Relaxed structures from a DFT study of N on O's site in amorphous Ga-Zn oxide (Ga:Zn = 5:1)

They can include metastable forms and reference structures, such as a clean host or a free molecule. Learned potentials proposed many of the starting structures, and made any amorphous part.

A periodic cell (Ga60NO101Zn12, charge +1), relaxed in r2SCAN:
174
Lattice="12.7802 0 0 0 12.7802 0 0 0 12.7802" pbc="T T T"
O 9.986 12.577 0.053
O 4.802 3.781 0.236
Ga 9.259 10.774 0.217
O 0.765 2.598 0.313
Ga 5.019 8.354 0.322
N 6.222 4.156 0.448
O 0.322 9.89 0.412
O 3.162 1.442 0.5
O 11.127 4.601 0.506
Ga 0.594 8.061 0.475
O 5.837 12.758 0.456
O 4.458 6.542 0.56
Zn 8.358 7.388 0.567
Ga 1.26 11.382 0.681
Ga 11.826 2.88 0.831
Ga 4.061 12.651 0.822
O 9.512 9.073 0.909
O 8.294 1.519 1.131
O 2.314 4.891 1.083
Ga 5.777 5.651 1.514
O 2.122 7.834 1.482
Zn 2.293 3.009 1.56
O 12.089 7.334 1.612
Ga 7.353 3.031 1.716
O 8.294 11.643 1.73
O 11.2 1.477 1.913
Ga 6.814 0.172 2.015
Ga 9.677 0.279 2
O 5.04 9.091 2.039
Ga 3.022 6.213 2.105
Ga 11.461 5.564 2.204
O 9.719 6.496 2.219
O 7.117 6.679 2.205
Ga 10.503 8.219 2.161
O 1.191 12.415 2.191
O 12.328 3.882 2.49
O 10.953 11.679 2.512
O 6.165 1.904 2.602
O 3.955 12.11 2.557
Ga 12.316 0.133 2.765
O 8.548 4.01 2.775
O 4.561 5.441 2.871
Ga 4.211 10.379 3.092
Ga 1.694 8.377 3.218
O 2.135 2.357 3.421
Ga 8.335 5.812 3.395
Zn 6.22 8.123 3.381
Zn 7.939 10.735 3.495
Zn 2.552 0.32 3.576
O 2.544 9.912 3.65
O 9.11 1.025 3.655
Zn 9.779 2.81 3.748
O 2.225 6.663 3.735
O 6.626 12.149 3.701
Ga 0.186 2.922 3.913
O 7.83 8.932 3.941
O 10.531 8.939 3.865
O 11.612 6.038 4.095
O 12.528 1.187 4.242
Ga 10.852 10.789 4.164
O 0.319 8.842 4.262
Ga 5.628 1.991 4.363
O 4.608 3.49 4.632
Ga 5.047 5.392 4.678
O 6.895 5.159 4.771
O 5.112 7.309 4.766
O 4.992 10.209 4.796
O 12.385 11.464 4.797
O 4.496 0.624 4.934
Ga 11.901 7.685 4.947
Ga 2.795 3.282 4.994
O 11.12 3.409 5
O 8.958 6.658 5.022
O 9.277 11.252 4.951
O 1.06 4.119 5.055
Zn 1.271 10.454 5.15
Ga 8.599 0.317 5.294
Ga 9.019 8.548 5.331
O 7.141 1.95 5.427
Ga 5.63 11.917 5.374
O 1.893 12.491 5.386
Ga 2.069 6.43 5.541
Ga 12.19 4.992 5.587
Ga 4.457 8.664 5.809
Ga 0.051 0.196 5.864
O 3.428 5.225 5.998
O 0.332 6.575 6.096
Ga 7.912 5.757 6.222
O 2.67 8.092 6.165
O 10.777 8.303 6.305
O 7.257 12.187 6.33
O 9.891 1.038 6.447
Ga 3.237 0.389 6.508
O 2.853 2.242 6.502
Ga 11.043 2.628 6.742
O 0.008 1.891 6.771
Ga 7.113 2.963 6.913
O 8.086 9.173 6.865
O 8.509 4.226 7.043
O 4.572 11.989 7.047
O 1.056 10.15 7.139
O 11.635 4.44 7.309
Ga 7.977 10.928 7.442
O 11.903 12.258 7.403
O 5.684 4.063 7.497
O 4.972 8.896 7.473
O 7.149 6.705 7.616
Ga 3.868 4.541 7.712
Ga 1.782 8.586 7.716
Ga 1.445 2.195 7.9
O 2.088 0.425 8.088
Ga 11.297 8.108 8.064
Ga 6.637 8.535 8.094
Ga 10.38 0.28 8.19
Ga 12.583 10.851 8.305
O 2.373 3.804 8.445
O 7.675 2.177 8.466
O 10.457 2.232 8.526
O 0.286 7.759 8.521
O 9.231 11.624 8.615
Ga 6.278 5.487 8.691
O 6.681 10.442 8.723
Ga 5.128 11.45 8.715
Zn 8.987 3.641 8.914
O 4.502 5.833 8.927
O 10.467 6.686 8.882
O 11.183 9.733 8.933
Ga 11.617 5.253 8.96
O 2.629 8.112 9.265
O 3.534 10.997 9.633
O 0.457 2.563 9.664
Ga 2.163 12.27 9.654
O 5.601 0.061 9.838
Ga 6.748 1.44 9.802
O 5.945 7.92 9.85
O 8.486 8.747 9.823
O 7.526 5.002 9.946
O 0.411 5.412 9.933
O 0.719 11.104 9.902
O 11.227 0.364 9.982
Ga 9.592 10.306 9.989
Ga 11.463 2.267 10.123
Ga 1.582 4.002 10.112
Zn 8.951 6.905 10.095
Ga 1.266 7.086 10.131
Ga 4.133 7.404 10.07
O 10.578 4.206 10.157
O 5.809 2.777 10.697
O 2.636 0.85 10.783
O 7.985 0.787 11.014
O 2.844 6.23 10.985
Ga 6.956 9.188 10.968
Zn 12.612 9.788 11.128
Ga 3.869 10.377 11.329
O 2.766 3.571 11.386
Ga 6.97 3.997 11.441
O 10.853 10.609 11.422
Zn 4.159 2.187 11.526
O 0.323 7.928 11.455
O 5.67 10.475 11.502
O 8.238 10.668 11.455
Zn 6.729 12.104 11.541
Ga 11.417 12.416 11.635
O 3.817 8.596 11.709
Ga 9.972 4.733 11.903
O 9.134 6.337 11.899
O 10.955 2.106 11.952
O 8.631 3.427 12.004
Ga 1.557 1.28 12.169
Ga 9.118 1.556 12.195
Ga 3.372 5.071 12.335
O 0.349 12.606 12.33
O 6.769 8.163 12.541
O 3.013 11.326 12.726

A periodic cell (Ga60NO101Zn12, charge +1), relaxed in HSE06:
174
Lattice="12.7802 0 0 0 12.7802 0 0 0 12.7802" pbc="T T T"
O 9.992 12.573 0.054
O 4.809 3.8 0.229
Ga 9.253 10.781 0.227
O 0.76 2.587 0.309
Ga 5.025 8.355 0.328
N 6.205 4.159 0.446
O 0.339 9.881 0.397
O 3.163 1.435 0.492
O 11.124 4.601 0.507
Ga 0.584 8.053 0.473
O 5.837 12.747 0.476
O 4.458 6.551 0.569
Zn 8.363 7.399 0.553
Ga 1.265 11.375 0.668
Ga 11.826 2.885 0.827
Ga 4.061 12.65 0.831
O 9.517 9.082 0.918
O 8.298 1.527 1.137
O 2.325 4.889 1.084
Ga 5.773 5.654 1.513
O 2.1 7.817 1.49
Zn 2.285 3.005 1.554
O 12.075 7.33 1.605
Ga 7.342 3.033 1.712
O 8.303 11.655 1.735
O 11.207 1.468 1.889
Ga 6.817 0.173 2.026
Ga 9.679 0.287 2.007
O 5.04 9.102 2.038
Ga 3.021 6.21 2.107
Ga 11.455 5.561 2.203
O 9.716 6.493 2.228
O 7.114 6.679 2.2
Ga 10.497 8.213 2.167
O 1.179 12.399 2.178
O 12.315 3.877 2.489
O 10.957 11.689 2.525
O 6.175 1.903 2.613
O 3.931 12.098 2.555
Ga 12.314 0.145 2.736
O 8.516 4.016 2.788
O 4.56 5.447 2.867
Ga 4.208 10.378 3.1
Ga 1.696 8.366 3.223
O 2.119 2.347 3.412
Ga 8.322 5.82 3.396
Zn 6.22 8.126 3.381
Zn 7.947 10.737 3.501
Zn 2.53 0.31 3.573
O 9.106 1.027 3.663
O 2.234 6.659 3.74
O 2.55 9.891 3.66
O 6.61 12.129 3.688
Zn 9.721 2.829 3.794
Ga 0.164 2.909 3.911
O 10.53 8.94 3.863
O 7.828 8.935 3.954
O 11.607 6.027 4.098
O 12.532 1.167 4.231
Ga 10.863 10.783 4.161
O 0.315 8.822 4.255
Ga 5.622 2.003 4.369
O 4.584 3.495 4.618
Ga 5.029 5.398 4.675
O 6.873 5.175 4.775
O 5.096 7.316 4.756
O 4.983 10.217 4.802
O 12.379 11.439 4.836
O 4.504 0.626 4.935
Ga 11.903 7.67 4.947
O 9.29 11.254 4.941
Ga 2.779 3.26 4.979
O 11.115 3.396 5.005
O 1.051 4.098 5.045
O 8.938 6.654 5.024
Zn 1.267 10.437 5.156
Ga 8.625 0.3 5.301
Ga 9.018 8.539 5.335
O 7.124 1.962 5.438
Ga 5.635 11.924 5.371
O 1.895 12.484 5.386
Ga 2.077 6.439 5.545
Ga 12.197 4.981 5.583
Ga 4.453 8.668 5.802
Ga 0.054 0.185 5.86
O 3.43 5.236 6.007
O 0.338 6.56 6.085
Ga 7.89 5.76 6.223
O 2.669 8.095 6.172
O 10.779 8.283 6.3
O 7.273 12.174 6.314
Ga 3.24 0.384 6.501
O 9.897 1.033 6.456
O 2.845 2.231 6.486
Ga 11.061 2.619 6.747
O 0.016 1.881 6.761
Ga 7.101 2.967 6.924
O 8.092 9.17 6.869
O 8.488 4.234 7.043
O 4.587 12.006 7.049
O 1.065 10.147 7.152
O 11.638 4.436 7.305
Ga 7.979 10.924 7.443
O 11.916 12.267 7.419
O 5.676 4.065 7.508
O 4.973 8.887 7.461
O 7.139 6.705 7.619
Ga 3.869 4.557 7.715
Ga 1.794 8.59 7.726
Ga 1.453 2.187 7.887
O 2.103 0.428 8.086
Ga 11.318 8.107 8.055
Ga 6.628 8.535 8.088
Ga 10.388 0.277 8.194
Ga 12.589 10.851 8.305
O 2.392 3.782 8.444
O 7.665 2.186 8.473
O 10.46 2.23 8.523
O 0.302 7.756 8.515
O 9.239 11.618 8.611
Ga 6.279 5.484 8.697
O 6.675 10.444 8.705
Ga 5.134 11.465 8.716
Zn 8.984 3.644 8.905
O 4.507 5.838 8.934
O 10.495 6.689 8.881
O 11.191 9.73 8.918
Ga 11.629 5.246 8.957
O 2.634 8.114 9.273
O 0.445 2.57 9.642
O 3.543 11.015 9.64
Ga 2.165 12.274 9.65
O 5.617 0.065 9.836
Ga 6.752 1.447 9.812
O 5.947 7.936 9.847
O 8.495 8.762 9.839
O 0.43 5.409 9.913
O 0.726 11.107 9.897
O 11.217 0.373 9.991
O 7.51 4.99 9.954
Ga 9.6 10.311 9.99
Ga 11.46 2.269 10.12
Ga 1.581 3.986 10.096
Zn 9.003 6.937 10.104
Ga 1.278 7.082 10.134
Ga 4.141 7.412 10.072
O 10.581 4.21 10.152
O 5.808 2.77 10.708
O 2.615 0.862 10.776
O 7.985 0.804 11.028
O 2.86 6.248 10.994
Ga 6.957 9.196 10.967
Zn 12.62 9.782 11.123
Ga 3.882 10.386 11.329
O 2.759 3.588 11.381
Ga 6.965 3.993 11.446
O 10.862 10.61 11.407
Zn 4.139 2.197 11.505
O 0.329 7.917 11.454
O 5.679 10.485 11.486
O 8.246 10.674 11.464
Zn 6.735 12.112 11.549
Ga 11.415 12.409 11.632
O 3.837 8.611 11.713
O 10.944 2.124 11.946
Ga 9.972 4.726 11.9
O 9.152 6.339 11.895
O 8.625 3.435 12.017
Ga 1.555 1.265 12.179
Ga 9.121 1.564 12.205
Ga 3.369 5.078 12.335
O 0.347 12.598 12.327
O 6.769 8.174 12.538
O 3.017 11.338 12.716

A periodic cell (Ga60NO101Zn12, net moment 1 μB), relaxed in r2SCAN:
174
Lattice="12.7802 0 0 0 12.7802 0 0 0 12.7802" pbc="T T T"
O 9.979 12.523 0.071
O 0.729 2.703 0.203
Ga 9.297 10.741 0.241
Ga 0.514 8.029 0.436
Ga 5.092 8.534 0.415
O 0.294 9.877 0.383
O 3.063 1.455 0.552
O 10.911 4.466 0.59
Zn 8.297 7.338 0.6
O 5.805 12.741 0.558
Ga 1.232 11.362 0.693
Ga 11.801 2.83 0.845
N 6.926 4.179 0.782
O 2.582 4.86 0.88
O 9.488 9.058 0.945
Ga 4.007 12.715 0.862
O 8.495 1.6 1.131
O 4.56 7.002 1.207
Ga 5.758 5.576 1.331
O 2.014 7.76 1.419
Zn 2.278 3.066 1.51
O 12.016 7.27 1.558
O 8.242 11.661 1.76
Ga 9.67 0.28 1.977
O 11.246 1.438 1.963
Ga 7.614 2.963 2.017
Ga 3.117 6.181 2.047
O 5.298 9.5 2.013
Ga 6.726 0.062 2.145
Ga 11.384 5.512 2.223
O 7.112 6.626 2.213
Ga 10.481 8.181 2.169
O 1.162 12.381 2.208
O 9.69 6.48 2.259
O 12.389 3.891 2.461
O 10.904 11.641 2.506
O 3.943 12.229 2.621
O 6.312 1.832 2.725
O 4.569 5.063 2.74
Ga 12.298 0.051 2.85
O 8.75 3.983 3.059
Ga 1.708 8.333 3.143
Ga 4.227 10.481 3.131
Zn 6.207 8.117 3.225
O 2.157 2.415 3.396
Ga 8.319 5.803 3.449
O 2.542 9.899 3.528
Zn 7.933 10.676 3.514
Zn 2.485 0.379 3.569
O 9.108 0.982 3.677
O 2.266 6.612 3.658
O 6.591 12.048 3.801
Zn 9.934 2.686 3.86
Ga 0.237 2.941 3.904
O 10.529 8.913 3.869
O 7.79 8.889 4.005
O 11.608 6.018 4.099
O 0.343 8.808 4.213
Ga 10.809 10.762 4.161
O 12.589 1.202 4.253
Ga 5.676 1.938 4.464
Ga 5.083 5.328 4.51
O 5.027 7.261 4.552
O 12.369 11.492 4.704
O 4.674 3.428 4.751
O 6.906 5.157 4.796
Ga 11.902 7.681 4.927
O 4.906 10.201 4.854
O 4.537 0.589 5.02
Ga 2.836 3.306 5
O 9.26 11.23 4.985
O 11.209 3.394 5.056
O 1.087 4.139 5.063
O 8.967 6.634 5.09
Zn 1.27 10.44 5.06
Ga 8.585 0.308 5.336
Ga 8.993 8.512 5.378
O 1.881 12.454 5.37
O 7.189 1.932 5.524
Ga 2.072 6.391 5.465
Ga 5.61 11.851 5.479
Ga 12.206 4.993 5.603
Ga 4.476 8.563 5.731
Ga 0.042 0.188 5.868
O 3.43 5.195 5.941
O 0.35 6.584 6.065
O 2.675 8.047 6.112
Ga 7.924 5.701 6.274
O 10.783 8.3 6.298
O 2.785 2.186 6.448
O 7.249 12.184 6.384
Ga 3.226 0.351 6.502
O 9.895 1.042 6.463
O 12.738 1.851 6.816
Ga 11.022 2.659 6.812
O 8.096 9.184 6.922
Ga 7.133 2.94 7.024
O 1.022 10.112 7.062
O 4.52 11.932 7.102
O 8.517 4.202 7.152
O 11.655 4.455 7.332
O 5.002 8.758 7.391
O 11.864 12.197 7.354
Ga 7.962 10.937 7.497
O 5.679 4.036 7.587
O 7.153 6.695 7.631
Ga 3.874 4.584 7.672
Ga 1.784 8.563 7.655
Ga 1.433 2.188 7.859
O 2.071 0.412 8.076
Ga 11.26 8.07 8.064
Ga 6.638 8.529 8.09
Ga 10.389 0.279 8.202
Ga 12.537 10.777 8.239
O 2.374 3.8 8.373
O 0.271 7.762 8.481
O 7.664 2.14 8.576
O 10.414 2.235 8.569
Ga 6.237 5.524 8.729
O 6.613 10.508 8.731
O 9.227 11.632 8.654
Ga 5.094 11.559 8.812
O 4.452 5.892 8.883
O 10.426 6.678 8.912
O 11.137 9.701 8.908
Ga 11.597 5.263 8.981
Zn 8.884 3.621 9.172
O 2.613 8.194 9.248
O 0.452 2.563 9.618
Ga 2.07 12.204 9.603
O 5.295 0.379 9.739
O 3.495 11.011 9.664
O 5.923 7.967 9.838
O 8.455 8.746 9.807
O 0.663 11.039 9.84
Ga 6.742 1.465 9.946
O 0.428 5.429 9.89
O 11.276 0.353 9.961
Ga 1.559 3.999 10.036
O 7.469 5.093 9.994
Ga 9.585 10.285 9.997
Ga 11.469 2.274 10.126
Zn 8.831 6.857 10.093
Ga 1.238 7.13 10.089
Ga 4.117 7.45 10.074
O 10.672 4.203 10.208
O 2.503 0.769 10.767
Zn 4.07 1.898 10.778
O 5.787 2.745 10.885
O 2.774 6.325 10.943
Ga 6.935 9.219 10.946
O 7.94 0.655 11.073
Zn 12.582 9.785 11.114
O 2.874 3.484 11.169
O 0.243 7.92 11.411
Ga 3.852 10.409 11.359
O 5.664 10.602 11.355
O 10.844 10.612 11.405
O 8.58 3.346 11.524
O 8.246 10.628 11.498
Ga 6.752 4.17 11.591
Ga 11.393 12.442 11.642
O 3.893 8.636 11.755
Zn 6.82 12.05 11.801
Ga 9.874 4.678 11.892
O 9.112 6.32 11.921
O 10.947 2.022 11.95
Ga 3.449 5.016 12.028
Ga 9.073 1.608 12.147
O 5.251 5.271 12.112
Ga 1.534 1.287 12.213
O 0.336 12.602 12.341
O 6.796 8.273 12.551
O 3.008 11.341 12.771

A periodic cell (Ga60NO101Zn12, net moment 1 μB), relaxed in HSE06:
174
Lattice="12.7802 0 0 0 12.7802 0 0 0 12.7802" pbc="T T T"
O 9.989 12.512 0.077
O 0.726 2.692 0.197
Ga 9.299 10.745 0.251
Ga 0.502 8.021 0.434
Ga 5.088 8.528 0.42
O 0.31 9.868 0.368
O 3.055 1.439 0.555
O 10.918 4.47 0.584
Zn 8.296 7.36 0.586
O 5.8 12.73 0.582
Ga 1.236 11.355 0.68
Ga 11.802 2.833 0.84
N 6.907 4.161 0.788
O 2.596 4.856 0.874
Ga 4.003 12.709 0.876
O 9.492 9.066 0.958
O 8.522 1.616 1.134
O 4.546 6.996 1.191
Ga 5.749 5.576 1.327
O 1.99 7.743 1.426
Zn 2.276 3.061 1.498
O 12.002 7.268 1.554
O 8.249 11.678 1.766
O 11.269 1.415 1.928
Ga 9.679 0.292 1.98
Ga 7.612 2.954 2.019
Ga 3.111 6.179 2.04
O 5.278 9.486 2.021
Ga 6.723 0.049 2.163
Ga 11.38 5.51 2.222
O 7.108 6.625 2.198
Ga 10.475 8.174 2.178
O 1.152 12.354 2.201
O 9.688 6.475 2.269
O 12.37 3.883 2.463
O 10.904 11.648 2.522
O 3.924 12.213 2.626
O 6.33 1.818 2.742
O 4.569 5.077 2.736
Ga 12.297 0.057 2.828
O 8.72 3.99 3.07
Ga 1.708 8.322 3.147
Ga 4.223 10.475 3.144
Zn 6.21 8.115 3.233
O 2.144 2.409 3.388
Ga 8.305 5.811 3.445
O 2.546 9.877 3.543
Zn 7.947 10.679 3.524
Zn 2.463 0.37 3.563
O 9.11 0.988 3.688
O 2.275 6.609 3.659
O 6.569 12.013 3.792
Zn 9.862 2.716 3.935
Ga 0.222 2.927 3.897
O 10.531 8.913 3.87
O 7.796 8.888 4.009
O 11.604 6.006 4.103
O 12.588 1.186 4.243
O 0.339 8.786 4.21
Ga 10.822 10.756 4.162
Ga 5.678 1.947 4.475
Ga 5.07 5.332 4.505
O 5.022 7.263 4.557
O 4.656 3.43 4.727
O 12.372 11.474 4.726
O 6.888 5.173 4.796
Ga 11.902 7.665 4.928
O 4.897 10.201 4.865
O 4.552 0.592 5.024
Ga 2.824 3.292 4.988
O 9.275 11.232 4.98
O 11.207 3.382 5.069
O 1.079 4.119 5.051
O 8.947 6.631 5.089
Zn 1.265 10.425 5.063
Ga 8.611 0.293 5.343
Ga 8.992 8.503 5.381
O 1.883 12.454 5.372
O 7.182 1.943 5.539
Ga 2.079 6.394 5.463
Ga 5.613 11.852 5.48
Ga 12.215 4.981 5.601
Ga 4.468 8.563 5.73
Ga 0.047 0.178 5.862
O 3.424 5.191 5.941
O 0.356 6.568 6.054
O 2.674 8.042 6.122
Ga 7.903 5.707 6.271
O 10.781 8.277 6.296
O 2.789 2.181 6.437
O 7.264 12.175 6.367
Ga 3.232 0.35 6.495
O 9.901 1.039 6.473
O 12.754 1.842 6.807
Ga 11.05 2.65 6.824
O 8.097 9.184 6.922
Ga 7.127 2.945 7.037
O 1.021 10.102 7.068
O 4.529 11.943 7.101
O 8.495 4.216 7.153
O 11.664 4.453 7.333
O 5.001 8.747 7.384
O 11.877 12.206 7.365
Ga 7.965 10.936 7.496
O 5.672 4.041 7.59
O 7.145 6.699 7.632
Ga 3.873 4.594 7.671
Ga 1.785 8.559 7.66
Ga 1.444 2.181 7.85
O 2.086 0.417 8.075
Ga 11.272 8.068 8.059
Ga 6.629 8.535 8.085
Ga 10.398 0.275 8.206
Ga 12.541 10.777 8.237
O 2.39 3.783 8.372
O 0.279 7.749 8.477
O 7.66 2.159 8.591
O 10.422 2.231 8.566
O 9.234 11.626 8.65
Ga 6.237 5.526 8.727
O 6.607 10.516 8.709
Ga 5.097 11.576 8.813
O 4.455 5.898 8.88
O 10.445 6.679 8.914
O 11.144 9.699 8.893
Ga 11.608 5.26 8.981
Zn 8.881 3.639 9.166
O 2.611 8.196 9.25
O 0.444 2.568 9.602
Ga 2.071 12.212 9.6
O 5.295 0.406 9.713
O 3.5 11.031 9.669
O 5.922 7.986 9.835
O 8.458 8.762 9.82
O 0.67 11.043 9.832
O 0.442 5.424 9.882
O 11.268 0.357 9.969
Ga 6.742 1.476 9.956
Ga 1.559 3.987 10.024
O 7.46 5.094 9.995
Ga 9.592 10.287 9.997
Ga 11.468 2.272 10.124
Zn 8.854 6.876 10.097
Ga 1.245 7.125 10.092
Ga 4.12 7.464 10.067
O 10.668 4.208 10.203
O 2.489 0.781 10.762
Zn 4.062 1.911 10.758
O 5.787 2.747 10.893
O 2.789 6.345 10.946
Ga 6.932 9.236 10.944
O 7.933 0.675 11.092
Zn 12.589 9.781 11.108
O 2.876 3.502 11.16
O 5.675 10.633 11.318
O 0.247 7.911 11.41
Ga 3.869 10.427 11.357
O 10.851 10.611 11.392
O 8.577 3.366 11.541
O 8.254 10.634 11.512
Ga 6.745 4.173 11.59
Ga 11.39 12.435 11.642
O 3.912 8.661 11.753
Zn 6.837 12.056 11.83
O 10.938 2.035 11.942
Ga 9.879 4.685 11.89
O 9.118 6.325 11.919
Ga 3.454 5.028 12.021
Ga 9.074 1.631 12.149
O 5.255 5.272 12.117
Ga 1.532 1.273 12.22
O 0.335 12.593 12.336
O 6.789 8.299 12.55
O 3.012 11.349 12.764

A periodic cell (Ga60NO101Zn12, charge -1), relaxed in r2SCAN:
174
Lattice="12.7802 0 0 0 12.7802 0 0 0 12.7802" pbc="T T T"
O 9.976 12.522 0.093
O 0.738 2.686 0.168
Ga 9.281 10.751 0.266
Ga 0.504 7.997 0.421
Ga 5.067 8.325 0.35
O 0.323 9.846 0.396
O 5.834 12.72 0.548
O 3.05 1.38 0.556
O 10.886 4.436 0.592
Zn 8.308 7.26 0.601
N 6.652 4.202 0.651
O 4.531 6.581 0.67
Ga 1.252 11.347 0.679
Ga 11.81 2.812 0.824
O 2.745 4.743 0.806
Ga 4.038 12.665 0.834
O 9.485 9.059 0.949
O 8.466 1.616 1.145
O 2.046 7.708 1.377
Zn 2.305 3.012 1.47
Ga 5.811 5.52 1.541
O 12.018 7.248 1.571
Ga 7.497 3.073 1.816
O 8.261 11.675 1.775
O 11.303 1.384 1.91
Ga 3.092 6.137 1.948
Ga 9.691 0.314 2
O 5.077 9.156 2.031
Ga 6.779 0.134 2.123
Ga 11.341 5.479 2.213
Ga 10.467 8.168 2.163
O 1.177 12.324 2.219
O 9.648 6.475 2.266
O 7.068 6.674 2.322
O 12.393 3.882 2.435
O 10.899 11.631 2.528
O 3.949 12.124 2.578
O 6.312 1.871 2.7
Ga 12.313 0.023 2.835
O 4.538 5.328 2.88
O 8.595 4.01 3.039
Ga 1.676 8.285 3.113
Ga 4.18 10.379 3.081
O 2.131 2.369 3.362
Zn 6.195 8.121 3.379
Ga 8.276 5.813 3.52
O 2.5 9.844 3.535
Zn 7.954 10.711 3.518
Zn 2.528 0.339 3.554
O 2.229 6.578 3.615
O 9.117 0.977 3.711
O 6.613 12.087 3.781
Ga 0.174 2.893 3.873
O 10.517 8.89 3.866
Zn 9.66 2.774 4.006
O 7.79 8.933 4.03
O 11.537 5.979 4.1
O 0.318 8.757 4.194
Ga 10.814 10.737 4.171
O 12.569 1.157 4.255
Ga 5.673 1.967 4.431
O 4.622 3.434 4.681
Ga 5.011 5.375 4.663
O 5.048 7.307 4.735
O 12.375 11.445 4.731
O 4.899 10.208 4.802
O 6.827 5.155 4.898
Ga 11.866 7.646 4.915
O 4.507 0.602 4.956
Ga 2.792 3.271 4.961
O 11.145 3.359 5.04
O 1.035 4.079 5.033
O 9.273 11.206 5.009
Zn 1.253 10.396 5.061
O 8.879 6.639 5.157
Ga 8.582 0.276 5.355
Ga 2.057 6.414 5.435
Ga 8.975 8.516 5.405
Ga 5.601 11.871 5.42
O 1.885 12.431 5.362
O 7.144 1.948 5.547
Ga 12.185 4.953 5.587
Ga 4.437 8.644 5.808
Ga 0.05 0.163 5.87
O 3.386 5.18 5.905
O 0.33 6.55 6.027
O 2.657 8.047 6.143
O 10.771 8.294 6.296
O 2.772 2.189 6.439
Ga 7.813 5.733 6.384
O 7.239 12.146 6.375
Ga 3.22 0.362 6.482
O 9.889 1.012 6.475
O 12.744 1.833 6.816
Ga 11.022 2.625 6.804
O 8.071 9.154 6.946
Ga 7.053 2.98 7.05
O 8.498 4.184 7.097
O 1.003 10.096 7.065
O 4.536 11.963 7.063
O 11.656 4.421 7.322
O 4.976 9.013 7.436
O 11.863 12.187 7.36
Ga 7.957 10.913 7.513
O 5.624 4.034 7.736
Ga 3.851 4.62 7.665
O 7.03 6.679 7.748
Ga 1.762 8.558 7.685
Ga 1.431 2.194 7.876
O 2.08 0.409 8.071
Ga 11.252 8.048 8.061
Ga 6.582 8.511 8.108
Ga 10.387 0.265 8.216
Ga 12.532 10.772 8.252
O 2.361 3.815 8.375
O 7.677 2.1 8.53
O 0.259 7.703 8.455
O 10.419 2.224 8.563
O 4.338 6.122 8.616
O 9.244 11.599 8.654
O 6.656 10.49 8.791
Ga 5.104 11.492 8.752
O 10.428 6.64 8.88
O 11.153 9.672 8.925
Ga 11.596 5.225 8.978
Zn 8.877 3.634 9.087
Ga 6.077 5.585 9.068
O 2.548 8.265 9.307
O 0.477 2.564 9.643
Ga 2.103 12.188 9.593
O 3.518 10.983 9.652
O 5.377 0.249 9.761
O 5.89 7.956 9.849
O 8.477 8.709 9.848
O 0.686 11.03 9.837
Ga 6.786 1.397 9.904
O 7.646 5.056 9.911
O 0.41 5.401 9.902
O 11.298 0.348 9.953
Ga 9.586 10.259 10.022
Ga 11.478 2.28 10.124
Ga 1.604 4.014 10.076
Zn 8.821 6.793 10.055
Ga 1.2 7.109 10.088
Ga 4.057 7.429 10.053
O 10.678 4.168 10.217
O 2.543 0.758 10.751
Zn 4.102 1.908 10.79
O 5.846 2.625 10.886
O 2.725 6.276 10.896
O 7.997 0.603 11.042
O 5.309 5.316 11.047
Ga 6.958 9.176 10.973
Zn 12.585 9.793 11.12
O 2.945 3.493 11.176
Ga 3.867 10.358 11.345
O 0.204 7.91 11.406
O 5.671 10.518 11.441
O 10.858 10.63 11.408
O 8.25 10.608 11.514
O 8.571 3.32 11.587
Ga 6.737 4.141 11.559
O 3.849 8.585 11.739
Zn 6.787 12.04 11.728
Ga 11.384 12.47 11.654
O 10.955 1.98 11.946
Ga 9.842 4.663 11.887
Ga 3.671 5.076 11.942
O 9.198 6.349 11.912
Ga 1.545 1.266 12.183
Ga 9.063 1.586 12.153
O 0.349 12.58 12.329
O 6.81 8.205 12.57
O 3.016 11.305 12.743
